Relaxed surfaces of Ba2Nb15O32 (R-3)

Miller indices refer to the conventional cell with roughly a = 7.9 Å, c = 35.9 Å. A slab's termination, or an adsorbate's site, needn't be the most stable one. Unless it was free, the lattice is the bulk crystal's, which may come from another functional.

A (0001) slab (4 Ba, 30 Nb and 64 O atoms, net moment 2 μB), relaxed in RPBE:
98
Lattice="7.9086 0 0 0 13.6982 0 0 0 27.9411" pbc="T T F"
Nb 0.023 0.031 8.461
O 1.02 1.472 8.921
O 0.821 12.126 8.923
O 6.129 0.142 8.95
O 5.18 8.353 9.047
O 4.667 5.05 9.058
O 2.033 7.151 9.061
Ba 0.033 9.009 9.233
Ba 3.88 2.439 9.276
O 6.721 3.275 9.483
O 1.668 4.166 9.461
O 7.42 6.17 9.464
O 2.817 10.188 9.475
O 5.631 11.058 9.483
O 3.454 13.082 9.461
Nb 5.999 5.112 10.211
Nb 1.418 5.962 10.205
Nb 4.478 9.448 10.217
Nb 2.302 11.874 10.43
Nb 5.241 12.653 10.394
Nb 0.388 2.997 10.514
O 3.943 11.525 11.435
O 4.648 0.735 11.522
O 2.264 2.443 11.522
O 4.952 3.651 11.54
O 0.017 4.509 11.48
O 0.674 7.573 11.528
O 6.209 9.327 11.525
O 0.999 10.526 11.498
O 7.512 1.592 11.695
O 2.774 5.685 11.682
O 5.549 6.409 11.68
O 3.537 8.453 11.667
O 6.695 12.55 11.673
O 1.596 13.221 11.68
Nb 3.029 0.94 12.791
Nb 5.576 2.146 12.786
Nb 3.264 3.768 12.795
Nb 6.975 7.784 12.793
Nb 1.633 8.995 12.795
Nb 7.204 10.602 12.792
Nb 3.955 6.844 12.878
Nb 0.007 0.014 12.955
O 2.358 7.37 13.947
O 6.321 0.507 13.965
O 1.237 1.127 13.968
O 6.672 3.439 13.973
O 1.588 4.059 13.976
O 4.301 5.211 13.951
O 7.552 6.2 13.987
O 5.193 7.965 13.955
O 2.716 10.299 13.986
O 5.55 10.894 13.994
O 0.356 12.064 13.954
O 3.607 13.053 13.99
Nb 7.902 4.552 14.986
Nb 4.645 0.798 15.146
Nb 4.88 3.626 15.15
Nb 0.705 7.662 15.149
Nb 6.275 9.269 15.146
Nb 0.934 10.48 15.148
Nb 3.953 11.42 15.063
Nb 2.332 2.42 15.155
O 0.396 2.974 16.246
O 6.313 5.043 16.261
O 1.213 5.714 16.268
O 4.371 9.812 16.274
O 2.359 11.855 16.261
O 5.135 12.58 16.259
O 2.957 0.915 16.401
O 5.645 2.123 16.419
O 3.26 3.831 16.419
O 6.909 7.739 16.443
O 1.7 8.937 16.416
O 7.234 10.691 16.413
O 7.891 0.057 16.461
O 3.966 6.739 16.506
Nb 7.52 1.569 17.427
Nb 2.668 5.611 17.547
Nb 5.607 6.39 17.511
Nb 3.431 8.816 17.724
Nb 6.49 12.302 17.736
Nb 1.91 13.152 17.73
O 6.24 0.4 18.48
O 1.188 1.291 18.458
O 4.454 5.182 18.48
O 2.278 7.206 18.458
O 5.092 8.076 18.466
O 0.489 12.094 18.477
Ba 4.029 2.127 18.665
Ba 7.876 9.255 18.708
O 2.728 9.911 18.894
O 5.876 11.114 18.88
O 3.242 13.214 18.883
O 6.889 3.094 19.02
O 1.779 4.424 18.991
O 7.088 6.138 19.019
Nb 7.885 4.535 19.48

A (0001) slab with H added as an adsorbate (4 Ba, 1 H, 30 Nb and 64 O atoms, net moment 1 μB), relaxed in RPBE with the first 55 atoms held:
99
Lattice="7.9086 0 0 0 13.6982 0 0 0 27.9411" pbc="T T F"
Nb 0.023 0.031 7.211
O 6.129 0.142 7.7
O 1.02 1.472 7.671
O 0.821 12.126 7.673
O 4.667 5.05 7.808
O 2.033 7.151 7.811
O 5.18 8.353 7.797
Ba 3.88 2.439 8.026
Ba 0.033 9.009 7.983
O 6.721 3.275 8.233
O 1.668 4.166 8.211
O 7.42 6.17 8.214
O 2.817 10.188 8.225
O 5.631 11.058 8.233
O 3.454 13.082 8.211
Nb 5.999 5.112 8.961
Nb 1.418 5.962 8.955
Nb 4.478 9.448 8.967
Nb 5.241 12.653 9.144
Nb 2.302 11.874 9.18
Nb 0.388 2.997 9.264
O 0.017 4.509 10.23
O 0.999 10.526 10.248
O 3.943 11.525 10.185
O 4.648 0.735 10.272
O 2.264 2.443 10.272
O 4.952 3.651 10.29
O 0.674 7.573 10.278
O 6.209 9.327 10.275
O 7.512 1.592 10.445
O 2.774 5.685 10.432
O 5.549 6.409 10.43
O 3.537 8.453 10.417
O 6.695 12.55 10.423
O 1.596 13.221 10.43
Nb 3.029 0.94 11.541
Nb 5.576 2.146 11.536
Nb 3.264 3.768 11.545
Nb 6.975 7.784 11.543
Nb 1.633 8.995 11.545
Nb 7.204 10.602 11.542
Nb 3.955 6.844 11.628
Nb 0.007 0.014 11.705
O 6.321 0.507 12.715
O 1.237 1.127 12.718
O 6.672 3.439 12.723
O 1.588 4.059 12.726
O 4.301 5.211 12.701
O 7.552 6.2 12.737
O 2.358 7.37 12.697
O 5.193 7.965 12.705
O 2.716 10.299 12.736
O 5.55 10.894 12.744
O 0.356 12.064 12.704
O 3.607 13.053 12.74
Nb 7.902 4.552 13.735
Nb 3.953 11.421 13.812
Nb 4.646 0.799 13.897
Nb 2.332 2.42 13.905
Nb 4.879 3.625 13.9
Nb 0.705 7.662 13.9
Nb 6.276 9.269 13.896
Nb 0.934 10.481 13.899
O 0.397 2.976 14.995
O 6.311 5.041 15.007
O 1.211 5.716 15.014
O 4.372 9.812 15.024
O 2.36 11.855 15.01
O 5.136 12.581 15.009
O 7.895 0.059 15.204
O 2.958 0.914 15.151
O 5.646 2.124 15.17
O 3.258 3.83 15.169
O 3.963 6.737 15.247
O 6.909 7.737 15.193
O 1.7 8.937 15.167
O 7.234 10.692 15.163
Nb 7.524 1.568 16.171
Nb 2.665 5.614 16.294
Nb 5.602 6.39 16.252
Nb 3.431 8.818 16.472
Nb 6.491 12.303 16.485
Nb 1.912 13.152 16.479
O 6.246 0.406 17.228
O 1.19 1.288 17.205
O 4.443 5.184 17.228
O 2.28 7.208 17.205
O 5.094 8.07 17.212
O 0.488 12.095 17.224
Ba 4.031 2.121 17.423
Ba 7.879 9.26 17.467
O 2.731 9.915 17.641
O 5.873 11.115 17.628
O 3.246 13.21 17.63
O 1.733 4.431 17.718
O 7.098 6.104 17.744
O 6.908 3.12 17.76
Nb 7.879 4.536 18.317
H 7.867 4.527 20.119

A (0001) slab with N added as an adsorbate (4 Ba, 1 N, 30 Nb and 64 O atoms, net moment 2.9 μB), relaxed in RPBE with the first 55 atoms held:
99
Lattice="7.9086 0 0 0 13.6982 0 0 0 27.9411" pbc="T T F"
Nb 0.023 0.031 7.211
O 6.129 0.142 7.7
O 1.02 1.472 7.671
O 0.821 12.126 7.673
O 4.667 5.05 7.808
O 2.033 7.151 7.811
O 5.18 8.353 7.797
Ba 3.88 2.439 8.026
Ba 0.033 9.009 7.983
O 6.721 3.275 8.233
O 1.668 4.166 8.211
O 7.42 6.17 8.214
O 2.817 10.188 8.225
O 5.631 11.058 8.233
O 3.454 13.082 8.211
Nb 5.999 5.112 8.961
Nb 1.418 5.962 8.955
Nb 4.478 9.448 8.967
Nb 5.241 12.653 9.144
Nb 2.302 11.874 9.18
Nb 0.388 2.997 9.264
O 0.017 4.509 10.23
O 0.999 10.526 10.248
O 3.943 11.525 10.185
O 4.648 0.735 10.272
O 2.264 2.443 10.272
O 4.952 3.651 10.29
O 0.674 7.573 10.278
O 6.209 9.327 10.275
O 7.512 1.592 10.445
O 2.774 5.685 10.432
O 5.549 6.409 10.43
O 3.537 8.453 10.417
O 6.695 12.55 10.423
O 1.596 13.221 10.43
Nb 3.029 0.94 11.541
Nb 5.576 2.146 11.536
Nb 3.264 3.768 11.545
Nb 6.975 7.784 11.543
Nb 1.633 8.995 11.545
Nb 7.204 10.602 11.542
Nb 3.955 6.844 11.628
Nb 0.007 0.014 11.705
O 6.321 0.507 12.715
O 1.237 1.127 12.718
O 6.672 3.439 12.723
O 1.588 4.059 12.726
O 4.301 5.211 12.701
O 7.552 6.2 12.737
O 2.358 7.37 12.697
O 5.193 7.965 12.705
O 2.716 10.299 12.736
O 5.55 10.894 12.744
O 0.356 12.064 12.704
O 3.607 13.053 12.74
Nb 7.9 4.564 13.796
Nb 3.96 11.418 13.824
Nb 4.665 0.764 13.916
Nb 2.289 2.437 13.911
Nb 4.916 3.666 13.906
Nb 0.721 7.615 13.903
Nb 6.239 9.263 13.905
Nb 0.957 10.506 13.908
O 0.418 2.94 14.964
O 6.284 5.031 14.957
O 1.215 5.736 14.967
O 4.378 9.793 14.977
O 2.341 11.855 14.972
O 5.147 12.596 14.97
O 2.957 0.946 15.112
O 5.596 2.102 15.119
O 3.288 3.813 15.123
O 6.918 7.782 15.136
O 1.676 8.931 15.12
O 7.256 10.661 15.114
O 7.883 0.058 15.33
O 3.968 6.786 15.32
Nb 7.507 1.67 16.353
Nb 2.676 5.589 16.374
Nb 5.673 6.401 16.383
Nb 3.438 8.741 16.461
Nb 6.545 12.35 16.485
Nb 1.861 13.178 16.464
O 4.491 5.165 17.235
O 2.242 7.217 17.222
O 5.114 8.124 17.235
O 0.525 12.052 17.249
O 6.197 0.374 17.268
O 1.212 1.319 17.253
Ba 4.051 2.18 17.6
O 6.806 2.989 17.623
O 1.874 4.41 17.631
O 7.102 6.24 17.631
Ba 7.884 9.229 17.611
O 2.715 9.868 17.594
O 5.926 11.115 17.585
O 3.222 13.248 17.582
Nb 7.886 4.515 18.368
N 7.862 4.504 20.068

A (0001) slab with OH added as an adsorbate (4 Ba, 1 H, 30 Nb and 65 O atoms, net moment 1 μB), relaxed in RPBE with the first 55 atoms held:
100
Lattice="7.9086 0 0 0 13.6982 0 0 0 27.9411" pbc="T T F"
Nb 0.023 0.031 7.211
O 6.129 0.142 7.7
O 1.02 1.472 7.671
O 0.821 12.126 7.673
O 4.667 5.05 7.808
O 2.033 7.151 7.811
O 5.18 8.353 7.797
Ba 3.88 2.439 8.026
Ba 0.033 9.009 7.983
O 6.721 3.275 8.233
O 1.668 4.166 8.211
O 7.42 6.17 8.214
O 2.817 10.188 8.225
O 5.631 11.058 8.233
O 3.454 13.082 8.211
Nb 5.999 5.112 8.961
Nb 1.418 5.962 8.955
Nb 4.478 9.448 8.967
Nb 5.241 12.653 9.144
Nb 2.302 11.874 9.18
Nb 0.388 2.997 9.264
O 0.017 4.509 10.23
O 0.999 10.526 10.248
O 3.943 11.525 10.185
O 4.648 0.735 10.272
O 2.264 2.443 10.272
O 4.952 3.651 10.29
O 0.674 7.573 10.278
O 6.209 9.327 10.275
O 7.512 1.592 10.445
O 2.774 5.685 10.432
O 5.549 6.409 10.43
O 3.537 8.453 10.417
O 6.695 12.55 10.423
O 1.596 13.221 10.43
Nb 3.029 0.94 11.541
Nb 5.576 2.146 11.536
Nb 3.264 3.768 11.545
Nb 6.975 7.784 11.543
Nb 1.633 8.995 11.545
Nb 7.204 10.602 11.542
Nb 3.955 6.844 11.628
Nb 0.007 0.014 11.705
O 6.321 0.507 12.715
O 1.237 1.127 12.718
O 6.672 3.439 12.723
O 1.588 4.059 12.726
O 4.301 5.211 12.701
O 7.552 6.2 12.737
O 2.358 7.37 12.697
O 5.193 7.965 12.705
O 2.716 10.299 12.736
O 5.55 10.894 12.744
O 0.356 12.064 12.704
O 3.607 13.053 12.74
Nb 7.901 4.552 13.735
Nb 3.955 11.418 13.812
Nb 4.646 0.798 13.897
Nb 2.332 2.42 13.904
Nb 4.879 3.626 13.9
Nb 0.705 7.662 13.9
Nb 6.276 9.266 13.899
Nb 0.934 10.48 13.899
O 0.397 2.974 14.992
O 6.309 5.039 15.009
O 1.214 5.721 15.01
O 4.372 9.81 15.025
O 2.361 11.854 15.013
O 5.137 12.58 15.011
O 7.897 0.061 15.209
O 2.957 0.914 15.152
O 5.644 2.124 15.171
O 3.26 3.828 15.171
O 6.907 7.737 15.193
O 1.7 8.934 15.167
O 7.235 10.692 15.166
O 3.964 6.734 15.262
Nb 7.527 1.57 16.175
Nb 2.651 5.61 16.303
Nb 5.602 6.374 16.269
Nb 3.438 8.809 16.473
Nb 6.492 12.304 16.487
Nb 1.913 13.15 16.48
O 6.246 0.408 17.232
O 1.19 1.29 17.212
O 4.442 5.174 17.238
O 2.274 7.205 17.211
O 5.097 8.066 17.221
O 0.49 12.097 17.228
Ba 4.021 2.13 17.397
Ba 7.877 9.246 17.453
O 2.735 9.905 17.643
O 5.875 11.117 17.631
O 3.245 13.214 17.633
O 1.714 4.432 17.7
O 7.103 6.092 17.742
O 6.919 3.127 17.771
Nb 7.876 4.533 18.381
O 0.018 4.569 20.316
H 7.613 3.89 20.93

A (0001) slab with S added as an adsorbate (4 Ba, 30 Nb, 64 O and 1 S atoms, net moment 0.6 μB), relaxed in RPBE with the first 55 atoms held:
99
Lattice="7.9086 0 0 0 13.6982 0 0 0 27.9411" pbc="T T F"
Nb 0.023 0.031 7.211
O 6.129 0.142 7.7
O 1.02 1.472 7.671
O 0.821 12.126 7.673
O 4.667 5.05 7.808
O 2.033 7.151 7.811
O 5.18 8.353 7.797
Ba 3.88 2.439 8.026
Ba 0.033 9.009 7.983
O 6.721 3.275 8.233
O 1.668 4.166 8.211
O 7.42 6.17 8.214
O 2.817 10.188 8.225
O 5.631 11.058 8.233
O 3.454 13.082 8.211
Nb 5.999 5.112 8.961
Nb 1.418 5.962 8.955
Nb 4.478 9.448 8.967
Nb 5.241 12.653 9.144
Nb 2.302 11.874 9.18
Nb 0.388 2.997 9.264
O 0.017 4.509 10.23
O 0.999 10.526 10.248
O 3.943 11.525 10.185
O 4.648 0.735 10.272
O 2.264 2.443 10.272
O 4.952 3.651 10.29
O 0.674 7.573 10.278
O 6.209 9.327 10.275
O 7.512 1.592 10.445
O 2.774 5.685 10.432
O 5.549 6.409 10.43
O 3.537 8.453 10.417
O 6.695 12.55 10.423
O 1.596 13.221 10.43
Nb 3.029 0.94 11.541
Nb 5.576 2.146 11.536
Nb 3.264 3.768 11.545
Nb 6.975 7.784 11.543
Nb 1.633 8.995 11.545
Nb 7.204 10.602 11.542
Nb 3.955 6.844 11.628
Nb 0.007 0.014 11.705
O 6.321 0.507 12.715
O 1.237 1.127 12.718
O 6.672 3.439 12.723
O 1.588 4.059 12.726
O 4.301 5.211 12.701
O 7.552 6.2 12.737
O 2.358 7.37 12.697
O 5.193 7.965 12.705
O 2.716 10.299 12.736
O 5.55 10.894 12.744
O 0.356 12.064 12.704
O 3.607 13.053 12.74
Nb 7.896 4.556 13.768
Nb 3.961 11.423 13.826
Nb 4.651 0.793 13.908
Nb 2.322 2.429 13.908
Nb 4.888 3.636 13.904
Nb 0.705 7.646 13.906
Nb 6.27 9.26 13.906
Nb 0.945 10.486 13.908
O 0.412 2.962 14.979
O 6.294 5.029 14.984
O 1.208 5.731 14.989
O 4.384 9.801 15.004
O 2.354 11.848 14.994
O 5.138 12.586 14.998
O 2.952 0.921 15.133
O 5.633 2.111 15.15
O 3.269 3.831 15.145
O 1.701 8.929 15.142
O 7.248 10.687 15.139
O 6.906 7.752 15.164
O 7.881 0.076 15.265
O 3.965 6.742 15.301
Nb 7.526 1.62 16.255
Nb 2.65 5.603 16.332
Nb 5.636 6.354 16.346
Nb 3.45 8.771 16.464
Nb 6.518 12.327 16.492
Nb 1.904 13.169 16.474
O 1.214 1.3 17.222
O 4.45 5.152 17.242
O 2.254 7.214 17.21
O 5.114 8.074 17.226
O 0.51 12.081 17.228
O 6.229 0.395 17.251
Ba 4.059 2.156 17.531
Ba 7.891 9.235 17.54
O 2.739 9.884 17.612
O 5.904 11.112 17.608
O 3.25 13.216 17.606
O 6.888 3.059 17.676
O 1.769 4.419 17.653
O 7.095 6.113 17.676
Nb 7.884 4.495 18.359
S 7.883 4.486 20.557
